Relaxed structures: PdSe6I2

Sheets with different numbers of layers were taken from layered PdSe6I2, stacked as in the bulk. Each sheet stands free in vacuum, and its atoms and in-plane lattice relaxed.

PdSe6I2 (P-1), relaxed in rVV10 (our DFT code):
{"group": "P-1", "cell": {"a": 4.495, "b": 7.793, "c": 8.334, "alpha": 66.18, "beta": 88.99, "gamma": 80.57}, "sites": [["I", "2i", 0.4285, 0.8117, 0.8721], ["Pd", "1a", 0, 0, 0], ["Se", "2i", 0.0833, 0.5226, 0.7555], ["Se", "2i", 0.1503, 0.7281, 0.2862], ["Se", "2i", 0.1686, 0.2106, 0.4942]]}

PdSe6I2 (P-1), relaxed in r2SCAN+D3(BJ) (our DFT code):
{"group": "P-1", "cell": {"a": 4.506, "b": 7.736, "c": 8.3, "alpha": 65.05, "beta": 87.14, "gamma": 81.49}, "sites": [["I", "2i", 0.4177, 0.8201, 0.8685], ["Pd", "1a", 0, 0, 0], ["Se", "2i", 0.0744, 0.5177, 0.7502], ["Se", "2i", 0.1488, 0.7324, 0.2826], ["Se", "2i", 0.1621, 0.2189, 0.4929]]}

PdSe6I2 (P-1), relaxed in r2SCAN+D3(BJ)-ATM (our DFT code):
{"group": "P-1", "cell": {"a": 4.537, "b": 7.76, "c": 8.325, "alpha": 64.9, "beta": 86.9, "gamma": 81.55}, "sites": [["I", "2i", 0.4154, 0.8217, 0.8678], ["Pd", "1a", 0, 0, 0], ["Se", "2i", 0.0731, 0.5172, 0.7495], ["Se", "2i", 0.1486, 0.7327, 0.2817], ["Se", "2i", 0.1601, 0.22, 0.493]]}

A sheet of PdSe6I2 (P-1), 1 layer, relaxed in HSE06+D3 (VASP):
9
Lattice="4.709 0.4865 0 -0.167 8.5706 0 0 0 17.2354" pbc="T T F"
I 1.365 8.435 6.506
Se 0.151 5.275 6.682
Se 4.017 3.618 6.942
Pd 0 0 8.618
Se 3.808 6.758 8.577
Se 0.734 2.299 8.659
Se 0.525 5.439 10.293
Se 4.391 3.782 10.553
I 3.177 0.622 10.729

A sheet of PdSe6I2 (P-1), 1 layer, relaxed in rVV10 (our DFT code) (doubtful: it relaxed to a cell whose proportions differ from the given one's by over 8%):
9
Lattice="4.4351 0.3926 0 -0.3425 8.7426 0 0 0 17.2354" pbc="T T F"
I 1.191 8.619 6.424
Se 0.101 5.391 6.608
Se 3.763 3.558 6.875
Se 3.342 6.799 8.512
Pd 0 0 8.618
Se 0.75 2.336 8.723
Se 0.329 5.577 10.36
Se 3.991 3.744 10.627
I 2.901 0.516 10.812

A sheet of PdSe6I2 (P-1), 1 layer, relaxed in r2SCAN+D3(BJ) (our DFT code):
9
Lattice="4.4792 0.395 0 -0.3291 8.6082 0 0 0 17.2354" pbc="T T F"
I 1.211 8.513 6.482
Se 0.113 5.299 6.66
Se 3.788 3.529 6.917
Se 3.451 6.695 8.53
Pd 0 0 8.618
Se 0.699 2.308 8.705
Se 0.362 5.474 10.319
Se 4.037 3.704 10.575
I 2.939 0.49 10.753

A sheet of PdSe6I2 (P-1), 1 layer, relaxed in r2SCAN+D3(BJ)-ATM (our DFT code):
9
Lattice="4.4929 0.397 0 -0.3263 8.611 0 0 0 17.2354" pbc="T T F"
I 1.221 8.514 6.488
Se 0.112 5.3 6.662
Se 3.799 3.532 6.918
Se 3.466 6.7 8.532
Pd 0 0 8.618
Se 0.7 2.308 8.703
Se 0.367 5.476 10.317
Se 4.055 3.708 10.574
I 2.946 0.494 10.748

A sheet of PdSe6I2 (P-1), 2 layers, relaxed in HSE06+D3 (VASP):
18
Lattice="4.6846 0.3219 0 -0.5207 8.5658 0 0 0 23.9308" pbc="T T F"
I 0.979 8.507 6.48
Se -0.015 5.311 6.638
Se 3.881 3.458 6.829
Se 3.515 6.561 8.506
Pd 4.635 0.336 8.577
Se 0.559 2.355 8.612
Se 0.195 5.459 10.302
Se 4.067 3.61 10.457
I 3.055 0.369 10.673
I 2.158 4.872 13.258
Se 1.146 1.631 13.473
Se -0.187 8.026 13.629
Se -0.031 2.563 15.319
Pd 0.578 4.904 15.354
Se 1.177 7.246 15.425
Se 1.332 1.783 17.102
Se 0.022 8.174 17.293
I 3.713 5.3 17.451

A sheet of PdSe6I2 (P-1), 2 layers, relaxed in rVV10 (our DFT code):
18
Lattice="4.4467 0.0755 0 -0.9649 8.7153 0 0 0 23.9308" pbc="T T F"
I 0.651 8.69 6.456
Se -0.171 5.415 6.567
Se 3.536 3.227 6.765
Se 3.014 6.371 8.484
Pd 4.444 0.075 8.595
Se 0.47 2.417 8.666
Se -0.035 5.553 10.413
Se 3.623 3.365 10.558
I 1.856 8.734 10.759
I 1.86 5.017 13.172
Se 1.058 1.671 13.373
Se -0.696 8.122 13.518
Se -0.236 2.543 15.265
Pd 0.237 4.96 15.336
Se 0.702 7.38 15.447
Se 1.145 1.809 17.166
Se -0.56 8.26 17.364
I 3.065 5.061 17.475

A sheet of PdSe6I2 (P-1), 2 layers, relaxed in r2SCAN+D3(BJ) (our DFT code):
18
Lattice="4.4769 0.2239 0 -0.6784 8.5877 0 0 0 23.9308" pbc="T T F"
I 0.875 8.532 6.482
Se -0.046 5.292 6.62
Se 3.655 3.328 6.822
Se 3.224 6.442 8.482
Pd 3.769 8.796 8.587
Se 0.522 2.338 8.659
Se 0.095 5.454 10.338
Se 3.772 3.489 10.501
I 2.854 0.189 10.702
I 2.025 4.949 13.229
Se 1.107 1.649 13.429
Se -0.372 8.048 13.593
Se -0.12 2.576 15.271
Pd 0.431 4.929 15.344
Se 0.977 7.283 15.449
Se 1.224 1.81 17.109
Se -0.231 8.21 17.311
I 3.326 5.193 17.449

A sheet of PdSe6I2 (P-1), 2 layers, relaxed in r2SCAN+D3(BJ)-ATM (our DFT code):
18
Lattice="4.4988 0.2357 0 -0.6598 8.5956 0 0 0 23.9308" pbc="T T F"
I 0.896 8.537 6.473
Se -0.04 5.295 6.611
Se 3.68 3.345 6.812
Se 3.254 6.464 8.472
Se 0.529 2.337 8.645
Pd 3.807 8.817 8.574
Se 0.106 5.458 10.325
Se 3.804 3.507 10.489
I 2.871 0.208 10.689
I 2.044 4.948 13.242
Se 1.111 1.65 13.442
Se -0.35 8.058 13.606
Se -0.112 2.583 15.285
Pd 0.449 4.935 15.357
Se 1.001 7.288 15.459
Se 1.235 1.811 17.119
Se -0.203 8.221 17.32
I 3.36 5.215 17.458

A sheet of PdSe6I2 (P-1), 3 layers, relaxed in HSE06+D3 (VASP):
27
Lattice="4.6998 0.2495 0 -0.6732 8.5609 0 0 0 30.6262" pbc="T T F"
I 0.831 8.546 6.492
Se -0.098 5.331 6.644
Se 3.836 3.395 6.829
Se 3.417 6.488 8.502
Pd 4.638 0.281 8.579
Se 0.491 2.386 8.625
Se 0.076 5.477 10.312
Se 3.983 3.547 10.46
I 3.045 0.284 10.665
I 2.036 4.906 13.232
Se 1.132 1.636 13.423
Se -0.353 8.024 13.542
Se -0.09 2.54 15.252
Pd 0.444 4.903 15.313
Se 0.979 7.266 15.374
Se 1.241 1.782 17.085
Se -0.244 8.17 17.203
I 3.552 5.15 17.394
I 3.216 1.21 19.962
Se 1.605 6.509 20.167
Se 0.813 4.329 20.314
Pd 1.623 1.214 22.048
Se 0.397 7.42 22.001
Se 2.171 3.568 22.124
Se 1.752 6.661 23.798
Se 0.987 4.475 23.982
I 0.057 1.261 24.134

A sheet of PdSe6I2 (P-1), 3 layers, relaxed in rVV10 (our DFT code):
27
Lattice="4.4668 0.0371 0 -1.0448 8.7236 0 0 0 30.6262" pbc="T T F"
I 0.599 8.716 6.466
Se -0.2 5.434 6.58
Se 3.53 3.202 6.775
Se 2.995 6.343 8.491
Pd 0.011 0.01 8.596
Se 0.445 2.437 8.675
Se -0.077 5.563 10.424
Se 3.601 3.335 10.566
I 1.787 8.709 10.735
I 1.842 5.035 13.176
Se 1.1 1.657 13.336
Se -0.776 8.136 13.449
Se -0.213 2.519 15.218
Pd 0.192 4.958 15.313
Se 0.598 7.397 15.408
Se 1.161 1.78 17.177
Se -0.716 8.259 17.29
I 3.01 4.919 17.45
I 3.065 1.245 19.891
Se 1.25 6.619 20.06
Se 0.462 4.353 20.202
Pd 1.419 1.182 22.031
Se -0.061 7.479 21.951
Se 1.856 3.61 22.135
Se 1.321 6.752 23.851
Se 0.584 4.482 24.047
I 4.253 1.237 24.16

A sheet of PdSe6I2 (P-1), 3 layers, relaxed in r2SCAN+D3(BJ) (our DFT code):
27
Lattice="4.4879 0.1708 0 -0.7875 8.5842 0 0 0 30.6262" pbc="T T F"
I 0.795 8.563 6.494
Se -0.083 5.312 6.626
Se 3.637 3.289 6.823
Se 3.181 6.393 8.482
Pd 4.471 0.173 8.587
Se 0.487 2.366 8.668
Se 0.034 5.468 10.349
Se 3.727 3.446 10.506
I 2.86 0.135 10.687
I 1.956 4.95 13.218
Se 1.114 1.623 13.388
Se -0.495 8.026 13.518
Se -0.141 2.528 15.22
Pd 0.342 4.903 15.313
Se 0.825 7.277 15.406
Se 1.179 1.779 17.108
Se -0.43 8.182 17.238
I 3.216 5.026 17.408
I 3.099 1.256 19.939
Se 1.445 6.53 20.12
Se 0.65 4.337 20.277
Pd 1.488 1.219 22.039
Se 0.197 7.439 21.958
Se 1.991 3.583 22.144
Se 1.535 6.687 23.803
Se 0.767 4.493 24
I -0.111 1.242 24.132

A sheet of PdSe6I2 (P-1), 3 layers, relaxed in r2SCAN+D3(BJ)-ATM (our DFT code):
27
Lattice="4.5136 0.1832 0 -0.7691 8.5938 0 0 0 30.6262" pbc="T T F"
I 0.799 8.563 6.475
Se -0.097 5.311 6.605
Se 3.647 3.301 6.804
Se 3.196 6.412 8.462
Pd 4.477 0.181 8.564
Se 0.477 2.361 8.643
Se 0.029 5.469 10.323
Se 3.748 3.46 10.483
I 2.866 0.15 10.664
I 1.969 4.951 13.216
Se 1.113 1.626 13.388
Se -0.476 8.038 13.52
Se -0.135 2.537 15.224
Pd 0.357 4.91 15.313
Se 0.849 7.284 15.402
Se 1.19 1.782 17.106
Se -0.399 8.195 17.238
I 3.259 5.053 17.411
I 3.131 1.26 19.962
Se 1.479 6.543 20.143
Se 0.685 4.351 20.303
Se 0.237 7.46 21.983
Pd 1.52 1.229 22.062
Se 2.031 3.592 22.164
Se 1.58 6.702 23.822
Se 0.811 4.509 24.021
I -0.085 1.258 24.151

A sheet of PdSe6I2 (P-1), 4 layers, relaxed in HSE06+D3 (VASP):
36
Lattice="4.7054 0.2184 0 -0.741 8.5594 0 0 0 37.3216" pbc="T T F"
I 0.775 8.552 6.51
Se -0.126 5.33 6.657
Se 3.825 3.358 6.839
Se 3.383 6.447 8.512
Pd 4.647 0.247 8.591
Se 0.471 2.388 8.641
Se 0.036 5.476 10.325
Se 3.956 3.511 10.471
I 3.049 0.239 10.673
I 1.999 4.92 13.229
Se 1.127 1.639 13.417
Se -0.42 8.023 13.532
Se -0.116 2.538 15.235
Pd 0.397 4.905 15.303
Se 0.905 7.273 15.374
Se 1.205 1.787 17.079
Se -0.338 8.17 17.192
I 3.496 5.11 17.371
I 3.17 1.24 19.951
Se 1.558 6.521 20.129
Se 0.756 4.345 20.242
Se 0.315 7.417 21.948
Pd 1.564 1.226 22.019
Se 2.077 3.594 22.086
Se 1.64 6.667 23.789
Se 0.835 4.492 23.904
I -0.038 1.211 24.093
I 3.617 6.111 26.649
Se 2.711 2.839 26.85
Se 1.925 0.655 26.996
Se 1.49 3.743 28.681
Pd 2.019 6.103 28.73
Se 2.542 8.462 28.81
Se 2.842 2.992 30.482
Se 2.087 0.801 30.665
I 0.445 6.138 30.812

A sheet of PdSe6I2 (P-1), 4 layers, relaxed in rVV10 (our DFT code):
36
Lattice="4.4896 0.0208 0 -1.0821 8.7308 0 0 0 37.3216" pbc="T T F"
I 0.581 8.73 6.519
Se -0.21 5.442 6.627
Se 3.549 3.192 6.822
Se 3.003 6.333 8.536
Pd 0.02 0.014 8.641
Se 0.443 2.444 8.721
Se -0.084 5.569 10.466
Se 3.615 3.325 10.609
I 1.774 8.7 10.772
I 1.849 5.04 13.194
Se 1.114 1.655 13.355
Se -0.803 8.141 13.466
Se -0.21 2.518 15.227
Pd 0.187 4.961 15.32
Se 0.575 7.403 15.424
Se 1.161 1.777 17.189
Se -0.754 8.265 17.299
I 3 4.904 17.428
I 3.097 1.265 19.894
Se 1.279 6.614 20.022
Se 0.446 4.371 20.133
Se -0.049 7.475 21.898
Pd 1.421 1.187 22.002
Se 1.818 3.629 22.095
Se 1.328 6.738 23.855
Se 0.493 4.493 23.967
I 4.248 1.128 24.128
I 3.241 6.199 26.55
Se 2.482 2.843 26.712
Se 1.692 0.578 26.856
Se 1.164 3.704 28.6
Pd 1.587 6.134 28.681
Se 2.012 8.566 28.785
Se 2.549 2.976 30.499
Se 1.817 0.705 30.695
I -0.055 6.148 30.803

A sheet of PdSe6I2 (P-1), 4 layers, relaxed in r2SCAN+D3(BJ) (our DFT code):
36
Lattice="4.5064 0.1423 0 -0.8493 8.5834 0 0 0 37.3216" pbc="T T F"
I 0.76 8.579 6.544
Se -0.099 5.323 6.667
Se 3.646 3.268 6.865
Se 3.176 6.368 8.521
Pd 4.504 0.154 8.628
Se 0.477 2.381 8.712
Se 0.014 5.478 10.39
Se 3.725 3.426 10.548
I 2.884 0.108 10.72
I 1.945 4.959 13.232
Se 1.126 1.621 13.398
Se -0.545 8.023 13.527
Se -0.146 2.522 15.219
Pd 0.317 4.901 15.317
Se 0.773 7.281 15.42
Se 1.168 1.778 17.116
Se -0.501 8.18 17.243
I 3.188 4.987 17.392
I 3.098 1.263 19.93
Se 1.431 6.512 20.078
Se 0.612 4.33 20.206
Se 0.158 7.41 21.902
Pd 1.463 1.207 22.005
Se 1.925 3.586 22.102
Se 1.476 6.668 23.795
Se 0.654 4.486 23.924
I 4.341 1.291 24.089
I 3.402 6.142 26.602
Se 2.561 2.824 26.774
Se 1.766 0.63 26.931
Se 1.303 3.726 28.609
Pd 1.782 6.096 28.694
Se 2.261 8.466 28.8
Se 2.641 2.982 30.457
Se 1.879 0.785 30.655
I 0.171 6.112 30.778

A sheet of PdSe6I2 (P-1), 4 layers, relaxed in r2SCAN+D3(BJ)-ATM (our DFT code):
36
Lattice="4.5243 0.1586 0 -0.8229 8.5934 0 0 0 37.3216" pbc="T T F"
I 0.749 8.584 6.486
Se -0.127 5.327 6.611
Se 3.635 3.289 6.809
Se 3.17 6.396 8.467
Pd 4.485 0.171 8.57
Se 0.453 2.379 8.651
Se -0.007 5.482 10.33
Se 3.725 3.447 10.488
I 2.869 0.131 10.666
I 1.94 4.961 13.204
Se 1.108 1.628 13.376
Se -0.534 8.04 13.506
Se -0.153 2.534 15.204
Pd 0.32 4.912 15.295
Se 0.788 7.29 15.392
Se 1.165 1.782 17.093
Se -0.474 8.193 17.223
I 3.22 5.021 17.379
I 3.112 1.261 19.943
Se 1.459 6.524 20.099
Se 0.643 4.341 20.228
Se 0.197 7.427 21.93
Pd 1.488 1.212 22.026
Se 1.961 3.59 22.117
Se 1.519 6.677 23.816
Se 0.7 4.495 23.946
I 4.392 1.321 24.117
I 3.464 6.151 26.656
Se 2.607 2.835 26.833
Se 1.815 0.641 26.992
Se 1.355 3.744 28.67
Pd 1.848 6.112 28.752
Se 2.339 8.48 28.855
Se 2.697 2.993 30.513
Se 1.935 0.796 30.71
I 0.237 6.133 30.835
